Relaxed point defects in YSc2O4 (Cmcm)

Each is one defect in a periodic cell, named by the atoms that it adds and removes. Nearby atoms may have rearranged, and its site needn't be the most stable one. Unless it was free, the lattice is the bulk crystal's, which may come from another functional.

One O vacancy (O39Sc20Y10), relaxed in r2SCAN:
69
Lattice="-7.7998 -5.1653 0 7.7998 -5.1653 0 0 0 10.291" pbc="T T T"
O -4.695 -5.165 0
O -1.558 -5.165 0
O 1.558 -5.165 0
O 4.695 -5.165 0
Sc -3.132 -6.506 0.704
Sc 0 -6.505 0.723
Sc 3.132 -6.506 0.704
Sc -1.528 -1.313 0.674
Sc 1.528 -1.313 0.674
O -1.587 -7.944 1.21
O 1.587 -7.944 1.21
O -3.133 -2.834 1.189
O 0 -2.818 1.17
O 3.133 -2.834 1.189
Y 0 -9.138 2.54
O -6.201 -5.594 2.601
O -3.117 -5.555 2.575
O 0 -5.551 2.574
O 3.117 -5.555 2.575
O 6.201 -5.594 2.601
Y -4.695 -3.927 2.572
Y -1.568 -3.909 2.559
Y 1.568 -3.909 2.559
Y 4.695 -3.927 2.572
O -1.575 -7.977 3.963
O 1.575 -7.977 3.963
O -3.124 -2.831 3.965
O 0 -2.831 3.962
O 3.124 -2.831 3.965
Sc -3.121 -6.492 4.433
Sc 0 -6.498 4.432
Sc 3.121 -6.492 4.433
Sc -1.561 -1.332 4.447
Sc 1.561 -1.332 4.447
O -4.677 -5.165 5.145
O -1.56 -5.165 5.145
O 1.56 -5.165 5.145
O 4.677 -5.165 5.145
O 0 0 5.145
Sc -1.561 -8.999 5.844
Sc 1.561 -8.999 5.844
Sc -3.121 -3.838 5.858
Sc 0 -3.832 5.859
Sc 3.121 -3.838 5.858
O -3.124 -7.5 6.326
O 0 -7.5 6.329
O 3.124 -7.5 6.326
O -1.575 -2.353 6.328
O 1.575 -2.353 6.328
Y -4.695 -6.403 7.718
Y -1.568 -6.422 7.732
Y 1.568 -6.422 7.732
Y 4.695 -6.403 7.718
O -3.117 -4.776 7.716
O 0 -4.78 7.717
O 3.117 -4.776 7.716
O -6.201 -4.737 7.69
O 6.201 -4.737 7.69
Y 0 -1.193 7.751
O -3.133 -7.496 9.102
O 0 -7.513 9.121
O 3.133 -7.496 9.102
O -1.587 -2.386 9.081
O 1.587 -2.386 9.081
Sc -1.528 -9.018 9.617
Sc 1.528 -9.018 9.617
Sc -3.132 -3.824 9.587
Sc 0 -3.825 9.568
Sc 3.132 -3.824 9.587
